Relaxed point defects in Rb3TaO4 (Pnma)

Each is one defect in a periodic cell, named by the atoms that it adds and removes. Nearby atoms may have rearranged, and its site needn't be the most stable one. Unless it was free, the lattice is the bulk crystal's, which may come from another functional.

One interstitial H atom (HO32Rb24Ta8, charge -1), relaxed in r2SCAN:
65
Lattice="8.3408 8.9556 0 8.3408 -8.9556 0 8.3408 0 -9.3269" pbc="T T T"
Ta 10.67 -2.226 -9.252
Rb 18.162 2.222 -9.279
Ta 18.999 -2.273 -9.248
O 12.602 2.255 -9.014
O 15.177 0.66 -8.868
O 15.248 3.742 -8.927
O 15.219 -5.217 -8.791
O 23.529 0.651 -8.809
O 20.942 2.223 -8.797
O 19.034 -2.341 -7.382
O 10.706 -2.152 -7.386
Rb 12.833 -4.246 -7.226
Rb 21.164 -0.266 -7.201
Rb 12.681 -0.019 -7.122
Rb 12.687 4.482 -7.134
Rb 16.986 -0.237 -6.869
Rb 17.007 4.68 -6.894
Rb 17.029 -4.393 -6.764
Rb 8.68 -0.121 -6.761
O 14.821 -2.211 -6.655
H 10.394 2.212 -6.706
O 14.798 6.595 -6.677
O 11.044 -5.207 -5.261
O 16.753 2.232 -5.253
O 19.354 0.663 -5.223
O 8.398 2.234 -4.926
Rb 13.989 -6.719 -4.809
Ta 6.504 -2.277 -4.814
Ta 14.844 -2.247 -4.791
O 11.144 0.575 -4.814
O 11.163 3.853 -4.819
Rb 13.976 2.229 -4.676
Ta 18.517 2.222 -4.659
Rb 11.07 -2.275 -4.588
Ta 10.254 2.221 -4.603
Rb 11.054 6.691 -4.581
O 5.623 -0.726 -4.283
O 13.931 -3.766 -4.226
O 16.608 -2.301 -4.198
O 8.277 -2.238 -4.246
O 14.074 -0.689 -4.145
O 14.051 5.154 -4.122
O 10.185 -6.717 -2.798
O 10.207 2.22 -2.697
Rb 8.119 0.198 -2.624
Rb 16.376 0.183 -2.554
Rb 8.103 4.223 -2.588
Rb 8.024 -4.689 -2.543
Rb 12.205 -4.716 -2.167
Rb 3.867 0.19 -2.215
Rb 12.179 0.204 -2.166
Rb 12.18 4.232 -2.153
O 6.07 2.183 -2.059
O 14.389 2.22 -1.935
O 9.79 -3.78 -0.565
O 12.403 -2.259 -0.566
O 4.072 -2.243 -0.576
O 1.456 -0.724 -0.575
O 9.784 -0.712 -0.42
O 9.805 5.163 -0.416
Ta 6.044 2.208 -0.196
Rb 6.852 -2.211 -0.096
Ta 14.362 2.207 -0.07
Rb 6.852 6.666 -0.115
Rb 9.784 -6.731 -0.021

One interstitial H atom (HO64Rb48Ta16, charge +1), loosely relaxed in r2SCAN:
129
Lattice="8.3408 -8.9556 -9.3269 8.3408 8.9556 -9.3269 8.3408 -8.9556 9.3269" pbc="T T T"
O 14.814 -2.243 -15.989
Ta 14.806 -2.24 -14.122
Rb 13.963 2.232 -14.144
O 13.954 -0.691 -13.552
O 13.931 -3.773 -13.547
O 16.561 -2.247 -13.5
Rb 16.359 -4.669 -11.854
Rb 16.364 0.166 -11.871
Rb 12.164 -4.674 -11.493
Rb 20.517 -4.678 -11.516
Rb 12.255 0.225 -11.498
Rb 12.198 4.322 -11.519
O 14.304 -6.699 -11.289
O 22.601 -6.735 -11.275
O 14.35 2.282 -11.315
O 12.449 -2.217 -9.901
O 18.157 -3.809 -9.796
O 9.79 -3.709 -9.819
O 9.89 -0.615 -9.781
O 9.78 5.173 -9.8
Ta 22.654 -6.755 -9.411
Ta 14.34 -6.689 -9.423
Rb 15.232 -2.256 -9.417
Rb 9.801 -6.704 -9.241
Rb 18.13 -6.683 -9.235
Ta 10.706 -2.195 -9.246
Rb 9.926 2.294 -9.226
O 23.471 -8.338 -8.884
O 15.214 -8.226 -8.852
O 15.212 -5.154 -8.853
O 15.31 0.775 -8.94
O 12.589 -6.699 -8.785
O 20.912 -6.734 -8.755
O 12.863 2.49 -8.729
O 10.755 -2.211 -7.382
Rb 21.113 -9.17 -7.158
Rb 12.795 -9.139 -7.175
Rb 12.884 -0.126 -7.234
Rb 12.841 -4.272 -7.149
Rb 8.625 -9.162 -6.863
Rb 8.694 -4.263 -6.862
Rb 8.689 -0.168 -6.871
Rb 16.983 -9.112 -6.798
Rb 17.002 -4.27 -6.801
Rb 8.634 4.676 -6.811
O 14.875 -11.178 -6.63
O 6.564 -2.204 -6.644
O 14.856 -2.169 -6.637
O 11.047 -8.281 -5.164
O 8.429 -6.724 -5.204
O 16.795 -6.699 -5.167
O 11.094 0.753 -5.199
O 8.426 2.217 -5.182
O 19.396 -8.261 -5.126
O 11.04 -5.184 -5.129
O 19.422 -5.176 -5.118
O 11.002 3.823 -5.071
Ta 14.839 -11.172 -4.762
Rb 14.02 -6.747 -4.784
Ta 6.519 -2.21 -4.779
Ta 14.829 -2.228 -4.77
Rb 5.627 2.233 -4.74
Rb 13.948 2.193 -4.706
Rb 10.997 -11.163 -4.561
Ta 10.186 -6.742 -4.586
Rb 11.063 -2.185 -4.631
Ta 10.181 2.239 -4.558
Rb 19.389 -11.176 -4.522
Ta 18.55 -6.712 -4.547
O 13.999 -3.807 -4.253
O 13.978 -12.726 -4.215
O 13.979 -9.629 -4.198
O 5.668 -3.767 -4.23
O 5.628 -0.69 -4.193
O 16.592 -11.193 -4.136
O 8.265 -2.202 -4.123
O 16.583 -2.217 -4.145
O 13.926 -0.733 -4.137
Rb 8.029 -4.72 -2.777
O 10.157 -6.747 -2.717
O 18.543 -6.713 -2.681
O 10.157 2.171 -2.692
Rb 16.323 -13.641 -2.47
Rb 16.398 -8.749 -2.473
Rb 16.38 -4.677 -2.527
Rb 7.987 0.233 -2.517
Rb 16.325 0.183 -2.471
Rb 12.222 -4.739 -2.296
Rb 12.23 -8.781 -2.171
Rb 3.818 0.207 -2.156
Rb 12.139 0.144 -2.107
O 14.322 -6.699 -1.988
O 12.17 -2.468 -0.596
O 12.432 -11.209 -0.547
O 9.799 -9.696 -0.505
O 4.039 -2.224 -0.545
O 9.727 -0.763 -0.397
O 1.417 -0.696 -0.436
O 9.368 -3.861 -0.295
Ta 6.209 -6.595 -0.153
Rb 15.218 -11.205 -0.087
Ta 14.379 -6.715 -0.122
Rb 15.111 -2.286 -0.114
Rb 6.744 -2.076 -0.11
H 8.427 -4.432 -0.041
Ta 10.68 -11.219 0.088
Rb 9.919 -6.907 0.086
Ta 10.483 -2.344 0.138
Ta 2.293 -2.241 0.106
O 7.341 -5.102 0.239
O 15.252 -8.26 0.419
O 15.232 -14.199 0.49
O 12.635 -6.723 0.535
O 15.239 -5.174 0.454
O 10.712 -11.191 1.954
O 2.344 -2.257 1.972
O 10.663 -2.28 1.968
Rb 12.851 -13.225 2.159
Rb 12.855 -9.149 2.15
Rb 12.823 -4.324 2.19
Rb 4.448 -4.217 2.284
Rb 8.681 -9.178 2.516
Rb 8.629 -4.261 2.747
O 8.402 -6.754 4.135
O 11.044 -8.255 4.187
O 10.991 -5.178 4.214
Rb 11.046 -11.179 4.739
Ta 10.153 -6.738 4.776
O 10.117 -6.737 6.642

One interstitial H atom (HO64Rb48Ta16, atomic moments summing to 0.6 μB), relaxed in r2SCAN:
129
Lattice="8.3408 -8.9556 -9.3269 8.3408 8.9556 -9.3269 8.3408 -8.9556 9.3269" pbc="T T T"
O 14.901 -2.229 -15.947
Ta 14.849 -2.233 -14.081
Rb 13.965 2.24 -14.056
O 13.976 -3.776 -13.526
O 13.972 -0.695 -13.52
O 16.593 -2.232 -13.426
Rb 16.358 -4.67 -11.817
Rb 16.356 0.205 -11.805
Rb 12.178 -4.68 -11.5
Rb 20.523 -4.675 -11.49
Rb 12.179 0.196 -11.488
Rb 12.179 4.286 -11.488
O 14.321 -6.716 -11.312
O 22.64 -6.719 -11.28
O 14.292 2.24 -11.282
O 12.417 -2.241 -9.871
O 9.792 -3.77 -9.813
O 18.145 -3.783 -9.781
O 9.807 -0.692 -9.772
O 9.809 5.178 -9.773
Ta 14.349 -6.717 -9.446
Ta 22.684 -6.72 -9.413
Rb 15.204 -2.241 -9.411
Ta 14.344 2.24 -9.417
Rb 9.792 -6.718 -9.296
Rb 18.151 -6.717 -9.24
Ta 10.67 -2.243 -9.226
Rb 9.816 2.24 -9.231
O 15.211 -8.259 -8.873
O 15.215 -5.177 -8.874
O 15.217 0.698 -8.859
O 23.554 -8.26 -8.848
O 12.594 -6.713 -8.827
O 20.94 -6.719 -8.76
O 12.601 2.239 -8.76
O 10.707 -2.268 -7.358
Rb 12.824 -4.307 -7.151
Rb 12.835 -0.205 -7.157
Rb 21.182 -9.151 -7.138
Rb 12.825 -9.122 -7.143
Rb 8.674 -9.117 -6.816
Rb 17.004 -9.146 -6.834
Rb 8.677 -4.318 -6.821
Rb 17.005 -4.287 -6.836
Rb 8.674 -0.203 -6.831
Rb 8.676 4.683 -6.832
O 14.881 -11.182 -6.627
H 10.769 -6.734 -6.612
O 6.561 -2.251 -6.622
O 14.881 -2.251 -6.63
O 16.769 -6.717 -5.209
O 8.435 2.239 -5.219
O 19.386 -8.257 -5.113
O 8.416 -6.713 -5.084
O 19.386 -5.175 -5.115
O 11.05 0.698 -5.124
O 11.051 3.78 -5.125
O 11.056 -8.302 -5.003
O 11.067 -5.14 -5.01
Ta 14.842 -11.188 -4.76
Ta 6.509 -2.245 -4.756
Ta 14.842 -2.243 -4.763
Rb 5.648 2.24 -4.758
Rb 13.995 -6.711 -4.722
Rb 13.981 2.24 -4.749
Rb 11.038 -11.215 -4.565
Rb 19.374 -11.196 -4.569
Ta 18.513 -6.716 -4.555
Rb 11.039 -2.221 -4.568
Ta 10.177 2.239 -4.564
Ta 10.184 -6.716 -4.516
O 13.968 -12.73 -4.201
O 13.975 -9.648 -4.193
O 5.632 -3.782 -4.194
O 13.975 -3.783 -4.192
O 5.636 -0.702 -4.203
O 13.968 -0.701 -4.205
O 16.587 -11.193 -4.113
O 8.253 -2.243 -4.101
O 16.588 -2.237 -4.117
O 10.164 -6.712 -2.652
O 18.466 -6.714 -2.689
O 10.133 2.24 -2.698
Rb 16.344 -13.63 -2.5
Rb 16.354 -8.765 -2.48
Rb 8.014 -4.68 -2.477
Rb 16.357 -4.662 -2.479
Rb 8.016 0.194 -2.491
Rb 16.345 0.197 -2.504
Rb 3.839 0.204 -2.177
Rb 12.182 0.197 -2.165
Rb 12.194 -8.767 -2.146
Rb 12.194 -4.663 -2.145
O 14.311 -6.714 -1.95
O 12.425 -11.202 -0.537
O 4.078 -2.231 -0.545
O 12.424 -2.227 -0.536
O 1.456 -0.701 -0.491
O 9.802 -0.693 -0.452
O 9.807 -9.657 -0.446
O 9.807 -3.774 -0.447
Rb 15.216 -11.201 -0.074
Ta 14.355 -6.716 -0.084
Rb 6.863 -2.234 -0.083
Rb 15.215 -2.231 -0.073
Ta 10.678 -11.2 0.11
Rb 9.822 -6.715 0.121
Ta 2.332 -2.227 0.1
Ta 10.677 -2.231 0.112
O 15.216 -14.137 0.479
O 15.226 -8.259 0.472
O 6.875 -5.174 0.469
O 15.227 -5.174 0.475
O 12.611 -6.717 0.569
O 10.723 -11.204 1.976
O 2.368 -2.201 1.968
O 10.722 -2.23 1.977
Rb 12.842 -13.24 2.187
Rb 12.847 -9.161 2.177
Rb 4.495 -4.27 2.169
Rb 12.847 -4.272 2.178
Rb 8.665 -9.164 2.491
Rb 8.663 -4.27 2.492
O 8.428 -6.718 4.092
O 11.048 -8.258 4.189
O 11.048 -5.174 4.188
Ta 10.174 -6.716 4.743
Rb 11.035 -11.193 4.756
O 10.125 -6.715 6.607
